Relaxed crystal structures

KV5Se8 (C2/m), relaxed in PBEsol:
{"group": "C2/m", "cell": {"a": 18.014, "b": 3.368, "c": 8.801, "beta": 104.13}, "sites": [["K", "2a", 0, 0, 0], ["V", "2d", 0, 0.5, 0.5], ["V", "4i", 0.1442, 0, 0.4995], ["V", "4i", 0.2105, 0, 0.8553], ["Se", "4i", 0.0716, 0, 0.6897], ["Se", "4i", 0.2583, 0, 0.3433], ["Se", "4i", 0.3419, 0, -0.0038], ["Se", "4i", 0.415, 0, 0.6868]]}

NiV5Se8 (P21/m), relaxed in PBEsol:
{"group": "P2_1/m", "cell": {"a": 9.412, "b": 3.33, "c": 19.506, "beta": 122.9}, "sites": [["Ni", "2e", 0.485, 0.25, 0.0551], ["V", "2e", 0.4968, 0.25, 0.5563], ["V", "2e", 0.842, 0.25, 0.1855], ["V", "2e", 0.909, 0.25, 0.6874], ["V", "2e", 0.5955, 0.25, 0.2573], ["V", "2e", 0.648, 0.25, 0.7503], ["Se", "2e", 0.3144, 0.25, 0.3351], ["Se", "2e", 0.3792, 0.25, 0.8367], ["Se", "2e", 0.2966, 0.25, 0.1471], ["Se", "2e", 0.3515, 0.25, 0.6399], ["Se", "2e", 0.7004, 0.25, 0.0295], ["Se", "2e", 0.7188, 0.25, 0.5275], ["Se", "2e", 0.9212, 0.25, 0.3272], ["Se", "2e", 0.9802, 0.25, 0.8265]]}
